Relaxed structures from a DFT study of H2 adsorbed on bare AlN(10-10)

They can include metastable forms and reference structures, such as a clean host or a free molecule. Learned potentials proposed many of the starting structures, and made any amorphous part.

A slab (Al48H2N48), relaxed in r2SCAN+rVV10 with the first 48 atoms held:
98
Lattice="10.556 0 0 -4.6852 8.7729 0 0 0 26" pbc="T T F"
N 8.3 0.931 5.001
N 0.482 2.393 5
N 3.22 3.856 5
N 5.958 5.318 5
N -1.861 6.78 5
N 0.877 8.242 5
Al 1.306 0.851 5.201
Al 4.044 2.313 5.201
Al 6.782 3.775 5.202
Al -1.037 5.237 5.201
Al 1.701 6.699 5.201
Al 4.439 8.161 5.201
Al 6.656 0.716 5.763
N 3.024 0.928 5.84
Al -1.162 2.178 5.763
N 5.762 2.39 5.841
Al 1.576 3.64 5.763
N -2.057 3.853 5.841
Al 4.313 5.102 5.763
N 0.681 5.315 5.84
Al -3.505 6.564 5.763
N 3.419 6.777 5.84
Al -0.767 8.026 5.763
N -4.399 8.239 5.84
N 6.92 0.221 7.64
N -0.898 1.683 7.64
N 1.84 3.146 7.64
N 4.577 4.608 7.64
N -3.241 6.07 7.64
N -0.503 7.532 7.64
Al -0.009 0.019 7.68
Al 2.728 1.482 7.68
Al 5.466 2.944 7.681
Al -2.352 4.406 7.681
Al 0.386 5.868 7.68
Al 3.123 7.33 7.68
Al 5.277 0.003 8.512
N 1.644 0.218 8.535
Al 8.015 1.465 8.512
N 4.381 1.681 8.535
Al 0.197 2.927 8.512
N 7.119 3.143 8.536
Al 2.934 4.389 8.512
N -0.699 4.605 8.535
Al 5.673 5.851 8.512
N 2.038 6.067 8.535
Al -2.146 7.314 8.512
N 4.777 7.529 8.535
Al 1.371 0.729 10.344
N 8.282 0.946 10.321
Al 4.112 2.195 10.344
N 0.473 2.412 10.321
Al 6.845 3.666 10.347
N 3.218 3.879 10.32
Al -0.981 5.133 10.336
N 5.961 5.344 10.327
Al 1.756 6.586 10.346
N -1.87 6.798 10.316
Al 4.499 8.039 10.344
N 0.854 8.254 10.327
Al 6.626 0.742 11.178
N 3.014 0.958 11.203
Al 9.373 2.202 11.162
N 5.757 2.418 11.22
Al 1.567 3.671 11.161
N -2.052 3.88 11.233
Al 4.308 5.142 11.178
N 0.656 5.326 11.232
Al -3.504 6.614 11.212
N 3.398 6.796 11.22
Al -0.808 8.053 11.211
N 6.138 8.264 11.203
N 6.92 0.19 13.019
N 9.651 1.65 12.991
N 1.873 3.133 12.99
N 4.605 4.59 13.019
N -3.211 6.072 13.025
N -0.52 7.508 13.024
Al 2.755 1.427 13.072
Al 5.486 2.909 13.1
Al 8.166 4.388 13.059
Al 0.425 5.89 13.057
Al 3.141 7.295 13.1
Al -4.664 8.741 13.072
Al 7.942 1.569 13.646
Al 0.211 2.904 13.648
Al 2.891 4.508 13.646
Al 5.194 0.105 13.661
Al 5.634 5.978 13.662
N 1.623 0.257 13.839
N 4.393 1.664 13.849
N 4.784 7.512 13.849
N 7.141 3.123 13.866
N -0.652 4.519 13.891
N 2.044 6.038 13.867
Al -2.203 7.423 14
H -0.829 4.85 14.842
H -1.867 6.793 15.451
